Relaxed structures: In0.75Ga0.25As/AlAs on In0.25Al0.75As(001)

Each layer is strained to the substrate's lattice, and an alloy is one quasirandom cell.

A superlattice of the two layers (Al24As48Ga5In19), relaxed in r2SCAN:
96
Lattice="8.1614 0 0 0 8.1614 0 0 0 35.2606" pbc="T T T"
In 0.008 4.086 0.823
Ga 4.078 4.086 0.761
In 0.008 8.158 0.814
In 4.076 8.157 0.761
As 2.168 4.097 2.291
As 5.998 4.086 2.269
As 2.068 8.146 2.388
As 6.097 8.158 2.365
In 2.114 2.064 3.921
In 6.051 2.065 3.912
In 6.055 6.097 3.925
In 2.118 6.097 3.977
As 8.158 2.055 5.404
As 8.143 6.111 5.451
As 4.087 2.043 5.63
As 4.116 6.12 5.676
Ga 4.1 0.023 7.041
In 8.131 0.024 7.019
Ga 4.101 4.061 7.037
In 8.132 4.062 7.023
As 2.138 0 8.475
As 2.133 4.079 8.454
As 6.011 0.098 8.573
As 6.021 3.991 8.552
In 2.092 2.054 10.064
Ga 6.052 2.061 10.058
In 2.109 6.106 10.063
In 6.061 6.111 10.065
As 8.055 2.041 11.464
As 4.172 2.129 11.643
As 0.005 6.127 11.566
As 4.085 6.027 11.747
In 8.137 0.031 13.123
In 8.143 4.055 13.118
In 4.1 0.025 13.187
Ga 4.105 4.054 13.173
As 2.125 4.048 14.617
As 2.019 0.021 14.723
As 6.041 4.072 14.662
As 6.139 0.004 14.77
In 2.054 2.064 16.306
In 6.111 2.067 16.321
In 2.053 6.088 16.254
In 6.111 6.089 16.308
As 4.078 2.045 17.94
As 0.006 2.06 17.917
As 0.015 6.098 17.894
As 4.066 6.113 17.916
Al 0.006 4.085 19.289
Al 4.077 4.084 19.293
Al 0.005 8.155 19.25
Al 4.077 8.154 19.28
As 2.04 4.082 20.679
As 6.123 4.084 20.669
As 2.034 8.158 20.66
As 6.129 8.156 20.651
Al 6.124 2.036 22.042
Al 2.039 2.036 22.05
Al 2.039 6.124 22.055
Al 6.124 6.123 22.05
As 4.083 2.038 23.43
As 8.16 2.038 23.434
As 0 6.122 23.438
As 4.083 6.122 23.434
Al 0 0 24.819
Al 4.082 0 24.818
Al 0 4.079 24.819
Al 4.082 4.079 24.818
As 2.041 0 26.2
As 6.122 0 26.201
As 2.039 4.08 26.205
As 6.123 4.08 26.206
Al 2.039 2.036 27.587
Al 6.124 2.036 27.587
Al 2.039 6.124 27.587
Al 6.124 6.124 27.587
As 0 2.03 28.977
As 4.082 2.037 28.966
As 0.001 6.132 28.977
As 4.082 6.125 28.966
Al 0 4.08 30.343
Al 4.082 4.08 30.342
Al 0 0.001 30.386
Al 4.083 0.001 30.355
As 2.041 4.08 31.718
As 6.123 4.079 31.722
As 2.06 0.001 31.761
As 6.104 0.002 31.765
Al 2.053 2.061 33.127
Al 6.111 2.061 33.134
Al 2.053 6.101 33.123
Al 6.111 6.101 33.127
As 0.005 2.044 34.469
As 4.078 2.135 34.525
As 4.08 6.026 34.515
As 0.003 6.118 34.459
